Relaxed point defects in AlSiNC (Pmc21)

Each is one defect in a periodic cell, named by the atoms that it adds and removes. Nearby atoms may have rearranged, and its site needn't be the most stable one. Unless it was free, the lattice is the bulk crystal's, which may come from another functional.

N in place of one Si atom (Al24C24N25Si23, charge +1), loosely relaxed in r2SCAN:
96
Lattice="0 0 -10.0605 9.26 0 -5.0302 0 -10.7009 0" pbc="T T T"
C 7.699 -6.275 -13.244
C 6.17 -3.629 -13.245
C 9.251 -3.634 -13.248
N 6.174 -8.859 -13.132
N 7.721 -0.853 -13.134
Si 9.248 -7.128 -12.667
Si 6.155 -7.131 -12.598
Si 7.709 -4.477 -12.617
Al 4.624 -9.779 -12.518
Al 7.717 -9.785 -12.515
Al 6.173 -1.787 -12.549
C 6.119 -7.074 -10.735
C 2.885 -6.959 -10.662
C 1.546 -4.634 -10.675
C 4.639 -4.416 -10.732
C 7.712 -4.419 -10.722
N 1.546 -9.877 -10.62
N 4.595 -9.829 -10.617
N 7.714 -9.842 -10.612
N 3.062 -1.9 -10.619
N 6.168 -1.837 -10.613
N 1.547 -6.201 -10.124
Si 4.59 -6.182 -10.091
Si 7.706 -6.222 -10.123
Si 3.103 -3.627 -10.063
Si 6.176 -3.569 -10.072
Al 0.05 -8.898 -10.031
Al 3.041 -8.898 -10.031
Al 6.158 -8.915 -10.034
Al 1.545 -0.943 -9.991
Al 4.61 -0.923 -10.003
Al 7.718 -0.916 -9.994
C 1.546 -6.272 -8.428
C 4.652 -6.274 -8.211
C 7.739 -6.29 -8.208
C 3.1 -3.634 -8.216
C 6.18 -3.628 -8.214
N 0.004 -8.864 -8.112
N 3.086 -8.864 -8.111
N 6.176 -8.859 -8.102
N 1.545 -0.859 -8.094
N 4.629 -0.853 -8.104
N 7.728 -0.852 -8.093
Si 3.104 -7.128 -7.637
Si 6.196 -7.13 -7.568
Si 1.545 -4.467 -7.644
Si 4.642 -4.477 -7.585
Si 7.721 -4.481 -7.602
Al 1.546 -9.789 -7.477
Al 4.633 -9.785 -7.485
Al 7.726 -9.778 -7.487
Al -0.001 -1.794 -7.515
Al 3.092 -1.794 -7.515
Al 6.178 -1.787 -7.519
C 0.007 -7.06 -5.763
C 3.084 -7.061 -5.762
C 6.231 -7.074 -5.706
C 1.545 -4.433 -5.735
C 4.639 -4.42 -5.689
C 7.712 -4.416 -5.705
N 1.546 -9.845 -5.578
N 4.636 -9.843 -5.581
N 7.756 -9.829 -5.587
N 0 -1.853 -5.581
N 3.092 -1.854 -5.581
N 6.185 -1.838 -5.583
Si 1.544 -6.22 -5.123
Si 4.644 -6.224 -5.093
Si 7.761 -6.182 -5.063
Si 0.006 -3.588 -5.051
Si 3.084 -3.588 -5.05
Al 0.002 -8.896 -5.011
Al 3.089 -8.896 -5.01
Al 6.192 -8.915 -5.005
Si 6.176 -3.57 -5.043
Si 9.248 -3.628 -5.034
Al 1.546 -0.921 -4.97
Al 4.634 -0.917 -4.964
Al 7.741 -0.923 -4.973
C 1.544 -6.282 -3.231
C 4.61 -6.291 -3.177
C 0.018 -3.646 -3.179
C 3.074 -3.647 -3.178
N 0.008 -8.831 -3.051
N 1.545 -0.854 -3.074
N 4.622 -0.853 -3.063
N 3.081 -8.831 -3.05
Si 1.545 -4.529 -2.569
Si 4.63 -4.481 -2.569
Al 1.545 -9.79 -2.455
Si 0.048 -7.097 -2.528
Si 3.04 -7.097 -2.528
Al 0.01 -1.803 -2.494
Al 3.08 -1.804 -2.494
C 0.203 -6.961 -0.603
N 0.029 -1.9 -0.559

N in place of one Si atom (Al24C24N25Si23, charge -1), loosely relaxed in r2SCAN:
96
Lattice="0 0 -10.0605 9.26 0 -5.0302 0 -10.7009 0" pbc="T T T"
Al 9.254 -8.961 -15.009
C 6.161 -3.646 -13.25
C 9.254 -3.6 -13.254
N 9.254 -9.169 -13.218
N 6.175 -8.876 -13.137
C 7.902 -6.269 -13.139
N 7.665 -0.916 -13.14
Al 7.736 -9.823 -12.557
Si 6.263 -7.155 -12.576
Si 7.732 -4.453 -12.615
Al 6.147 -1.816 -12.55
Al 9.253 -1.773 -12.568
Al 4.63 -9.785 -12.519
N 9.254 -6.51 -12.422
C 9.253 -6.935 -10.96
N 1.549 -9.867 -10.671
C 3.058 -7.066 -10.709
C 6.17 -7.069 -10.721
C 1.527 -4.442 -10.715
C 4.625 -4.429 -10.721
C 7.703 -4.381 -10.724
N 7.691 -9.855 -10.64
N 4.619 -9.85 -10.619
N 3.078 -1.861 -10.625
N 6.153 -1.849 -10.612
N 9.254 -1.835 -10.624
Al 9.255 -8.861 -10.221
Si 1.475 -6.253 -10.063
Si 4.613 -6.23 -10.101
Si 7.71 -6.182 -10.139
Si 3.076 -3.593 -10.075
Si 6.16 -3.575 -10.067
Si 9.253 -3.562 -10.074
Al 3.061 -8.921 -10.042
Al 6.168 -8.913 -10.045
Al 1.538 -0.918 -10.003
Al 4.615 -0.921 -10.002
Al 7.708 -0.912 -10.018
N 9.253 -8.839 -8.198
C 4.568 -6.298 -8.198
C 7.712 -6.29 -8.235
C 3.085 -3.647 -8.22
C 6.163 -3.647 -8.206
C 9.254 -3.633 -8.211
N 3.072 -8.876 -8.107
N 6.158 -8.856 -8.109
C 1.343 -6.27 -8.108
N 1.582 -0.916 -8.11
N 4.633 -0.86 -8.103
N 7.71 -0.86 -8.121
Si 6.155 -7.131 -7.557
Si 9.252 -7.144 -7.582
Si 1.515 -4.452 -7.582
Si 4.611 -4.496 -7.588
Si 7.713 -4.493 -7.59
Al 1.511 -9.823 -7.527
Al 4.617 -9.786 -7.489
Al 7.721 -9.777 -7.527
Si 2.984 -7.157 -7.542
Al 3.099 -1.817 -7.521
Al 6.174 -1.798 -7.523
Al 9.253 -1.788 -7.529
C 3.076 -7.068 -5.688
C 6.187 -7.067 -5.681
C 9.253 -7.122 -5.719
C 1.544 -4.381 -5.691
C 4.623 -4.43 -5.69
C 7.72 -4.443 -5.686
N 1.557 -9.856 -5.61
N 7.698 -9.867 -5.64
N 4.628 -9.849 -5.589
N 6.169 -1.861 -5.593
N 3.095 -1.849 -5.583
N 9.254 -1.847 -5.6
Si 1.536 -6.183 -5.109
Si 4.635 -6.231 -5.071
Al 3.078 -8.912 -5.013
Al 6.185 -8.921 -5.013
Si 7.771 -6.253 -5.034
Si 3.088 -3.575 -5.038
Si 6.172 -3.593 -5.045
Si 9.253 -3.573 -5.044
Al 1.541 -0.912 -4.988
Al 4.633 -0.92 -4.972
Al 7.71 -0.919 -4.972
C 1.535 -6.29 -3.205
C 4.678 -6.298 -3.168
C 3.085 -3.647 -3.177
N 3.088 -8.855 -3.077
N 1.536 -0.86 -3.092
N 4.613 -0.859 -3.073
Si 1.534 -4.492 -2.559
Si 4.637 -4.495 -2.558
Al 1.526 -9.777 -2.496
Si 3.092 -7.129 -2.526
Al 3.073 -1.798 -2.494

N in place of one Si atom (Al24C24N25Si23, charge -3), loosely relaxed in r2SCAN:
96
Lattice="0 0 -10.0605 9.26 0 -5.0302 0 -10.7009 0" pbc="T T T"
N 6.144 -8.822 -13.153
C 6.176 -3.656 -13.234
C 7.734 -6.321 -13.079
N 7.656 -0.859 -13.078
Si 7.746 -4.497 -12.593
Al 9.253 -1.733 -12.575
Al 4.653 -9.777 -12.532
Al 7.846 -9.433 -12.503
Si 6.16 -7.108 -12.538
Al 6.172 -1.797 -12.545
N 8.411 -7.378 -12.204
C 9.057 -7.074 -10.87
C 3.061 -7.066 -10.771
N 1.615 -9.868 -10.734
C 6.097 -7.041 -10.69
C 1.534 -4.416 -10.747
C 4.619 -4.41 -10.723
C 7.701 -4.398 -10.699
N 4.643 -9.843 -10.629
N 7.716 -9.817 -10.603
N 3.079 -1.835 -10.625
N 6.155 -1.844 -10.606
Al 3.083 -8.899 -10.067
Al 9.252 -8.878 -10.061
Si 4.58 -6.212 -10.086
Si 7.644 -6.207 -10.068
Si 3.079 -3.57 -10.073
Si 6.163 -3.568 -10.06
Si 9.255 -3.566 -10.084
Al 7.714 -0.894 -10.054
Al 6.175 -8.882 -10.039
Si 1.542 -6.227 -10.047
Al 1.536 -0.873 -9.961
Al 4.623 -0.909 -10.002
N 0.09 -9.496 -8.423
C 1.682 -6.185 -8.26
C 4.657 -6.284 -8.193
C 7.71 -6.268 -8.18
C 0.007 -3.602 -8.21
C 3.128 -3.608 -8.22
C 6.182 -3.626 -8.196
C 9.253 -3.619 -8.215
N 3.119 -8.857 -8.132
N 6.18 -8.837 -8.107
N 1.65 -0.942 -8.073
N 7.729 -0.853 -8.141
N 4.672 -0.838 -8.1
Si 3.055 -7.095 -7.602
Si 9.254 -7.12 -7.559
Si 1.559 -4.5 -7.635
Si 4.632 -4.488 -7.595
Si 7.72 -4.481 -7.563
Al 1.571 -9.823 -7.541
Al 4.643 -9.765 -7.497
Al 7.715 -9.783 -7.528
Si 6.18 -7.108 -7.536
Al 3.151 -1.819 -7.51
Al 6.205 -1.781 -7.51
N 7.68 -9.846 -5.671
C 3.075 -7.065 -5.735
C 6.181 -7.058 -5.671
C 1.534 -4.398 -5.721
C 4.632 -4.417 -5.694
C 7.725 -4.434 -5.662
N 1.546 -9.838 -5.611
N 4.632 -9.85 -5.598
N 0 -1.834 -5.597
N 3.111 -1.85 -5.578
N 6.195 -1.843 -5.574
Si 1.456 -6.241 -5.245
Si 4.615 -6.223 -5.074
Al 3.088 -8.895 -5.043
Al 6.186 -8.902 -5.008
Si 7.772 -6.269 -4.984
Si 3.082 -3.59 -5.049
Si 6.183 -3.583 -5.029
Al 1.548 -0.915 -5.011
Al 4.648 -0.917 -4.966
Al 7.74 -0.851 -4.889
C 1.499 -6.298 -3.264
C 4.598 -6.279 -3.182
C 3.081 -3.634 -3.189
N 0.009 -8.851 -3.098
N 3.099 -8.857 -3.12
N 1.541 -0.862 -3.117
N 4.615 -0.857 -3.072
Si 3.059 -7.121 -2.572
Si 1.53 -4.491 -2.585
Si 4.625 -4.493 -2.562
Al 1.567 -9.788 -2.519
Al 0.002 -1.778 -2.489
Al 3.072 -1.792 -2.493
C 0.015 -7.09 -0.676
N 0 -1.82 -0.547
Al 0.037 -8.966 -0.032
Si 0.004 -3.566 -0.002

N in place of one Si atom (Al24C24N25Si23, charge -2, atomic moments summing to 0.5 μB), loosely relaxed in r2SCAN:
96
Lattice="0 0 -10.0605 9.26 0 -5.0302 0 -10.7009 0" pbc="T T T"
Al 9.253 -8.939 -15.01
C 9.252 -3.606 -13.263
N 9.253 -9.173 -13.227
C 7.725 -6.259 -13.218
C 6.162 -3.638 -13.244
N 6.162 -8.873 -13.137
N 7.662 -0.907 -13.13
Si 6.218 -7.136 -12.591
Si 7.744 -4.497 -12.617
Al 9.254 -1.778 -12.572
Al 4.623 -9.783 -12.52
Al 7.734 -9.802 -12.55
Al 6.146 -1.818 -12.55
N 9.247 -6.402 -12.372
C 9.252 -6.98 -10.822
N 1.552 -9.863 -10.668
C 3.067 -7.075 -10.733
C 6.165 -7.072 -10.728
C 1.53 -4.433 -10.726
C 4.621 -4.429 -10.727
C 7.702 -4.4 -10.724
N 4.621 -9.855 -10.62
N 7.695 -9.858 -10.633
N 3.077 -1.857 -10.621
N 6.154 -1.851 -10.611
N 9.255 -1.843 -10.626
Al 9.253 -8.867 -10.167
Si 1.511 -6.246 -10.072
Si 4.614 -6.234 -10.106
Si 7.714 -6.205 -10.123
Si 3.075 -3.595 -10.067
Si 6.16 -3.584 -10.073
Si 9.254 -3.58 -10.083
Al 3.066 -8.915 -10.041
Al 6.168 -8.911 -10.046
Al 1.535 -0.911 -9.992
Al 4.616 -0.923 -9.998
Al 7.709 -0.918 -10.018
N 9.255 -8.854 -8.173
C 1.524 -6.261 -8.193
C 4.611 -6.297 -8.206
C 7.709 -6.29 -8.221
C 3.085 -3.64 -8.214
C 6.167 -3.641 -8.213
C 9.254 -3.636 -8.219
N 3.084 -8.872 -8.108
N 6.165 -8.859 -8.113
N 1.585 -0.906 -8.1
N 4.638 -0.854 -8.101
N 7.713 -0.861 -8.121
Si 3.03 -7.136 -7.563
Si 6.163 -7.127 -7.561
Si 9.253 -7.139 -7.576
Si 1.502 -4.498 -7.591
Si 4.615 -4.494 -7.597
Si 7.712 -4.492 -7.59
Al 1.512 -9.801 -7.52
Al 4.622 -9.782 -7.49
Al 7.721 -9.78 -7.52
Al 3.101 -1.818 -7.521
Al 6.176 -1.799 -7.523
Al 9.254 -1.793 -7.529
C 3.08 -7.071 -5.701
C 6.177 -7.077 -5.698
C 9.254 -7.104 -5.714
C 1.546 -4.399 -5.697
C 4.625 -4.429 -5.698
C 7.714 -4.434 -5.695
N 1.55 -9.857 -5.604
N 4.625 -9.855 -5.589
N 7.695 -9.863 -5.637
N 3.094 -1.852 -5.582
N 6.17 -1.855 -5.591
N 9.254 -1.841 -5.598
Si 1.531 -6.204 -5.096
Si 4.63 -6.234 -5.078
Al 3.076 -8.911 -5.019
Al 6.181 -8.918 -5.011
Si 7.739 -6.246 -5.038
Si 3.087 -3.584 -5.042
Si 6.17 -3.593 -5.037
Si 9.252 -3.58 -5.047
Al 1.54 -0.917 -4.989
Al 4.631 -0.924 -4.968
Al 7.713 -0.911 -4.962
C 1.539 -6.289 -3.192
C 4.642 -6.302 -3.181
C 3.083 -3.642 -3.183
N 3.081 -8.858 -3.085
N 1.536 -0.863 -3.09
N 4.61 -0.856 -3.069
Si 1.537 -4.494 -2.56
Si 4.634 -4.497 -2.567
Al 1.528 -9.781 -2.488
Si 3.085 -7.127 -2.533
Al 3.072 -1.801 -2.492

C in place of one Al atom (Al23C25N24Si24, charge +1), loosely relaxed in r2SCAN:
96
Lattice="0 0 -10.0605 9.26 0 -5.0302 0 -10.7009 0" pbc="T T T"
C 7.705 -6.281 -13.248
C 6.178 -3.628 -13.247
N 6.164 -8.849 -13.128
N 7.724 -0.851 -13.138
Al 7.719 -9.775 -12.586
Si 6.165 -7.117 -12.584
Si 7.717 -4.478 -12.623
Al 4.615 -9.787 -12.516
Al 6.176 -1.79 -12.548
N 7.718 -9.842 -10.674
C 3.097 -7.068 -10.743
C 6.168 -7.07 -10.727
C 1.518 -4.473 -10.731
C 4.623 -4.406 -10.725
C 7.719 -4.429 -10.725
N 4.567 -9.849 -10.61
N 3.039 -1.82 -10.614
N 6.171 -1.839 -10.609
N 1.281 -9.679 -10.528
C 0 -8.886 -10.054
Si 1.556 -6.28 -10.096
Si 4.631 -6.211 -10.107
Si 7.726 -6.239 -10.124
Si 3.065 -3.585 -10.075
Si 6.175 -3.577 -10.072
Al 3.042 -8.866 -10.013
Al 6.161 -8.915 -10.048
Al 1.483 -0.887 -9.988
Al 4.61 -0.926 -9.995
Al 7.717 -0.905 -10.002
N 0.001 -8.846 -8.405
C 1.558 -6.281 -8.218
C 4.634 -6.276 -8.212
C 7.737 -6.299 -8.204
C 0.002 -3.634 -8.214
C 3.085 -3.629 -8.217
C 6.185 -3.63 -8.211
N 6.194 -8.864 -8.094
N 3.098 -8.849 -8.097
N 1.538 -0.851 -8.108
N 4.631 -0.855 -8.097
N 7.722 -0.82 -8.08
Al 1.543 -9.775 -7.554
Si 0.002 -7.11 -7.644
Si 3.098 -7.117 -7.554
Si 6.176 -7.122 -7.57
Si 1.546 -4.478 -7.592
Si 4.635 -4.472 -7.594
Si 7.728 -4.49 -7.6
Al 4.647 -9.787 -7.486
Al 7.764 -9.747 -7.477
Al 0.002 -1.796 -7.511
Al 3.087 -1.79 -7.519
Al 6.182 -1.786 -7.519
C 0.001 -7.104 -5.769
C 3.096 -7.071 -5.696
C 6.165 -7.068 -5.714
C 7.746 -4.473 -5.7
C 1.545 -4.429 -5.694
C 4.641 -4.406 -5.695
N 1.545 -9.842 -5.643
N 4.698 -9.849 -5.581
N 0.002 -1.843 -5.577
N 3.094 -1.838 -5.58
N 6.225 -1.82 -5.583
N 7.981 -9.68 -5.498
Si 7.706 -6.28 -5.066
Si 1.537 -6.239 -5.094
Si 4.632 -6.211 -5.077
Al 0.001 -8.918 -5.044
Al 3.103 -8.916 -5.017
Al 6.221 -8.865 -4.983
Si 0.002 -3.582 -5.045
Si 3.089 -3.577 -5.042
Si 6.199 -3.585 -5.045
Al 1.548 -0.905 -4.973
Al 4.654 -0.926 -4.964
Al 7.781 -0.887 -4.957
C 1.526 -6.299 -3.174
C 4.628 -6.277 -3.181
C 0.002 -3.63 -3.188
C 3.079 -3.63 -3.181
N 0.001 -8.862 -3.131
N 3.068 -8.863 -3.064
N 4.632 -0.855 -3.067
N 1.541 -0.82 -3.051
Si 1.537 -4.49 -2.57
Si 4.629 -4.472 -2.563
Si 0.002 -7.182 -2.534
Si 3.087 -7.122 -2.539
Al 0.002 -1.792 -2.494
Al 3.08 -1.786 -2.49
Al 1.499 -9.747 -2.447
C 0.001 -7.355 -0.587
N 0.002 -1.861 -0.564
Si 0.002 -3.598 -0.013

Al in place of one N atom (Al25C24N23Si24, charge +2), loosely relaxed in r2SCAN:
96
Lattice="0 0 -10.0605 9.26 0 -5.0302 0 -10.7009 0" pbc="T T T"
Al 8.789 -8.186 -13.814
C 7.792 -6.395 -13.209
C 6.198 -3.703 -13.236
N 6.106 -8.886 -13.111
N 7.666 -0.94 -13.149
Si 7.76 -4.48 -12.593
Al 6.139 -1.864 -12.552
Al 9.252 -1.787 -12.559
Al 7.585 -9.925 -12.51
Al 4.594 -9.824 -12.506
Si 6.169 -7.16 -12.546
N 1.591 -9.906 -10.732
C 3.106 -7.085 -10.693
C 6.2 -7.066 -10.701
C 1.555 -4.426 -10.697
C 4.638 -4.435 -10.704
C 7.733 -4.431 -10.704
N 4.609 -9.862 -10.618
N 7.706 -9.86 -10.604
N 3.08 -1.855 -10.615
N 6.157 -1.871 -10.627
Al 6.129 -8.904 -10.057
Si 4.648 -6.223 -10.078
Si 0.021 -3.578 -10.056
Si 3.108 -3.569 -10.055
Si 6.176 -3.591 -10.063
Al 3.067 -8.922 -10.033
Al 9.241 -8.912 -10.015
Si 1.606 -6.199 -10.049
Si 7.713 -6.196 -10.037
Al 7.709 -0.973 -10.034
Al 1.541 -0.928 -9.997
Al 4.625 -0.931 -10
C 4.662 -6.264 -8.185
C 1.682 -6.119 -8.162
C 0.03 -3.63 -8.199
C 3.141 -3.551 -8.201
C 6.196 -3.648 -8.205
N 7.706 -0.929 -8.162
N 3.052 -8.816 -8.099
N 6.113 -8.833 -8.14
C 7.726 -6.286 -8.144
N 1.519 -0.787 -8.095
N 4.645 -0.828 -8.104
N 9.242 -8.906 -7.948
Al 7.549 -9.888 -7.644
Si 4.65 -4.462 -7.574
Si 7.732 -4.471 -7.569
Si 1.622 -4.374 -7.561
Al 4.589 -9.773 -7.49
Al 1.496 -9.693 -7.461
Si 3.134 -7.085 -7.53
Si 6.173 -7.125 -7.538
Al 6.156 -1.821 -7.519
Al 9.259 -1.818 -7.532
Al 3.097 -1.733 -7.514
Si 0.262 -6.843 -7.27
Al 9.224 -9.113 -5.91
N 7.594 -9.959 -5.771
C 3.096 -7.061 -5.668
C 6.184 -7.093 -5.672
C 1.571 -4.403 -5.661
C 4.643 -4.434 -5.678
C 7.74 -4.429 -5.67
N 4.602 -9.861 -5.596
N 1.512 -9.833 -5.554
N -0.001 -1.862 -5.606
N 6.16 -1.884 -5.584
N 3.091 -1.845 -5.59
C 0.037 -7.013 -5.497
Si 7.69 -6.199 -5.076
Al 6.149 -8.95 -5.017
Al 3.093 -8.899 -5.013
Si 1.608 -6.176 -4.972
Si 4.642 -6.228 -5.049
Si 0.019 -3.582 -5.028
Si 3.114 -3.57 -5.026
Si 6.176 -3.601 -5.031
Al 7.696 -0.963 -4.988
Al 1.538 -0.945 -5.005
Al 4.626 -0.932 -4.972
C 4.65 -6.303 -3.153
C 0.019 -3.656 -3.17
C 3.114 -3.656 -3.169
N 3.102 -8.853 -3.091
C 1.578 -6.281 -3.095
N 1.547 -0.916 -3.119
N 4.621 -0.884 -3.072
Al 1.66 -9.878 -2.58
Si 0.017 -7.084 -2.515
Si 3.118 -7.14 -2.488
Si 1.569 -4.468 -2.523
Si 4.644 -4.511 -2.537
Al 3.089 -1.828 -2.487
C 0.017 -7.137 -0.554
N 0.001 -1.854 -0.559

Al in place of one N atom (Al25C24N23Si24, charge +4), loosely relaxed in r2SCAN:
96
Lattice="0 0 -10.0605 9.26 0 -5.0302 0 -10.7009 0" pbc="T T T"
C 6.147 -3.642 -13.257
C 7.755 -6.324 -13.225
N 6.219 -8.868 -13.129
N 7.718 -0.876 -13.14
Si 7.665 -4.381 -12.625
Al 6.153 -1.798 -12.551
Al 4.653 -9.814 -12.518
Al 7.688 -9.848 -12.478
Si 6.177 -7.154 -12.548
Si 9.257 -6.162 -12.098
N 1.605 -9.915 -10.711
C 3.092 -7.097 -10.697
C 6.178 -7.084 -10.699
C 4.63 -4.451 -10.719
C 7.741 -4.463 -10.726
C 1.543 -4.422 -10.714
N 4.636 -9.871 -10.625
N 7.728 -9.861 -10.589
N 3.092 -1.876 -10.623
N 6.174 -1.881 -10.63
Si 1.598 -6.186 -10.136
Si 4.629 -6.24 -10.078
Si 3.105 -3.584 -10.088
Si 6.156 -3.595 -10.074
Al 3.093 -8.946 -10.041
Al 6.148 -8.925 -10.038
Si 7.655 -6.234 -9.995
Al 1.554 -0.954 -10.013
Al 7.714 -0.968 -10.015
Al 4.632 -0.942 -10.009
Al 0.001 -7.764 -8.691
C 1.503 -6.323 -8.193
C 4.607 -6.304 -8.184
C 6.173 -3.669 -8.221
C -0.001 -3.648 -8.213
C 3.114 -3.643 -8.226
N 3.039 -8.868 -8.097
N 6.127 -8.859 -8.117
C 7.696 -6.298 -8.132
N 1.542 -0.876 -8.109
N 4.633 -0.872 -8.113
N 7.707 -0.917 -8.137
Al 7.589 -9.877 -7.589
Si 4.642 -4.51 -7.579
Si 7.711 -4.477 -7.577
Si 1.595 -4.383 -7.592
Al 4.606 -9.813 -7.488
Si 3.083 -7.154 -7.517
Si 6.141 -7.152 -7.529
Al 0 -1.79 -7.513
Al 3.107 -1.798 -7.521
Al 6.162 -1.829 -7.528
Al 1.57 -9.849 -7.446
N 7.657 -9.915 -5.682
C 3.083 -7.084 -5.668
C 6.169 -7.097 -5.668
C 1.525 -4.458 -5.693
C 4.632 -4.451 -5.688
C 7.719 -4.423 -5.683
N 1.532 -9.862 -5.557
N 4.624 -9.87 -5.595
N 0.001 -1.876 -5.598
N 3.088 -1.879 -5.6
N 6.169 -1.876 -5.593
C 0 -7.041 -5.538
Si 7.664 -6.188 -5.106
Si 6.157 -3.584 -5.058
Al 0 -8.937 -4.992
Al 3.112 -8.926 -5.007
Al 6.167 -8.947 -5.012
Si 1.605 -6.232 -4.967
Si 4.632 -6.241 -5.049
Si 0.002 -3.578 -5.02
Si 3.106 -3.594 -5.043
Al 1.547 -0.968 -4.984
Al 7.708 -0.953 -4.983
Al 4.629 -0.941 -4.979
C 4.652 -6.305 -3.154
C 0 -3.665 -3.174
C 3.088 -3.67 -3.189
N 3.133 -8.859 -3.085
C 1.563 -6.298 -3.104
N 1.552 -0.918 -3.107
N 4.628 -0.872 -3.082
N 0 -8.897 -2.924
Al 1.671 -9.878 -2.559
Si 3.118 -7.151 -2.498
Si 0.001 -7.104 -2.535
Si 1.55 -4.478 -2.549
Si 4.619 -4.511 -2.549
Al 0 -1.818 -2.5
Al 3.099 -1.83 -2.498
Al 0.001 -9.079 -0.792
C 0.001 -7.108 -0.589
N 0.001 -1.864 -0.557
Si 0.001 -3.579 -0.031

Al in place of one N atom (Al25C24N23Si24, charge -2), loosely relaxed in r2SCAN:
96
Lattice="0 0 -10.0605 9.26 0 -5.0302 0 -10.7009 0" pbc="T T T"
C 6.11 -3.61 -13.253
Al 9.244 -8.925 -13.227
C 7.655 -6.157 -13.247
C 9.248 -3.58 -13.239
N 6.026 -8.851 -13.113
N 7.595 -0.942 -13.13
Si 6.166 -7.117 -12.597
Si 7.674 -4.41 -12.633
Al 9.248 -1.716 -12.569
Al 4.531 -9.762 -12.488
Si 9.247 -6.888 -12.533
Al 6.083 -1.821 -12.544
Al 7.464 -9.909 -12.378
N 1.615 -9.905 -10.843
C 3.064 -7.064 -10.719
C 6.16 -7.052 -10.736
C 9.247 -6.952 -10.662
C 1.53 -4.39 -10.725
C 4.611 -4.423 -10.727
C 7.688 -4.381 -10.731
N 4.578 -9.836 -10.603
N 6.124 -1.857 -10.614
N 3.081 -1.842 -10.612
N 9.248 -1.832 -10.634
N 7.569 -9.91 -10.475
Al 9.248 -8.932 -10.409
Si 1.518 -6.202 -10.109
Si 4.611 -6.221 -10.102
Si 7.69 -6.182 -10.094
Si 3.081 -3.564 -10.071
Si 6.143 -3.575 -10.068
Si 9.247 -3.565 -10.088
Al 3.004 -8.915 -10.019
Al 6.096 -8.877 -10.011
Al 7.683 -0.974 -9.985
Al 1.538 -0.87 -10.002
Al 4.611 -0.896 -9.986
N 9.249 -8.836 -8.164
C 4.627 -6.271 -8.204
C 7.683 -6.251 -8.214
C 1.578 -6.154 -8.217
C 3.125 -3.61 -8.222
C 6.162 -3.626 -8.21
C 9.247 -3.63 -8.223
N 3.208 -8.852 -8.084
N 6.168 -8.807 -8.123
N 1.64 -0.941 -8.101
N 7.718 -0.915 -8.124
N 4.665 -0.83 -8.087
Al 7.696 -9.799 -7.673
Si 3.068 -7.116 -7.568
Si 6.167 -7.109 -7.552
Si 9.248 -7.098 -7.636
Si 4.629 -4.485 -7.594
Si 7.708 -4.469 -7.589
Si 1.561 -4.409 -7.602
Al 4.704 -9.761 -7.459
Al 3.153 -1.82 -7.515
Al 6.182 -1.794 -7.502
Al 9.248 -1.802 -7.505
Al 1.771 -9.908 -7.349
N 7.622 -9.904 -5.811
C 9.249 -7.01 -5.792
C 3.073 -7.052 -5.708
C 6.17 -7.064 -5.688
C 1.546 -4.38 -5.699
C 4.624 -4.421 -5.696
C 7.706 -4.391 -5.695
N 4.658 -9.833 -5.573
N 3.113 -1.856 -5.585
N 6.156 -1.842 -5.582
N 9.248 -1.819 -5.572
N 1.666 -9.909 -5.445
Al 9.249 -8.973 -5.437
Si 1.545 -6.182 -5.064
Si 4.622 -6.219 -5.073
Si 7.719 -6.204 -5.079
Al 3.139 -8.876 -4.98
Al 6.233 -8.915 -4.989
Si 3.092 -3.574 -5.038
Si 6.156 -3.564 -5.042
Si 9.247 -3.549 -5.033
Al 1.553 -0.973 -4.957
Al 4.626 -0.895 -4.955
Al 7.699 -0.87 -4.97
C 4.608 -6.271 -3.175
C 1.553 -6.25 -3.184
C 3.072 -3.626 -3.181
N 3.068 -8.807 -3.092
N 1.517 -0.917 -3.096
N 4.569 -0.832 -3.057
Al 1.541 -9.801 -2.644
Si 1.527 -4.468 -2.558
Si 4.607 -4.485 -2.564
Si 3.069 -7.108 -2.521
Al 3.053 -1.794 -2.472
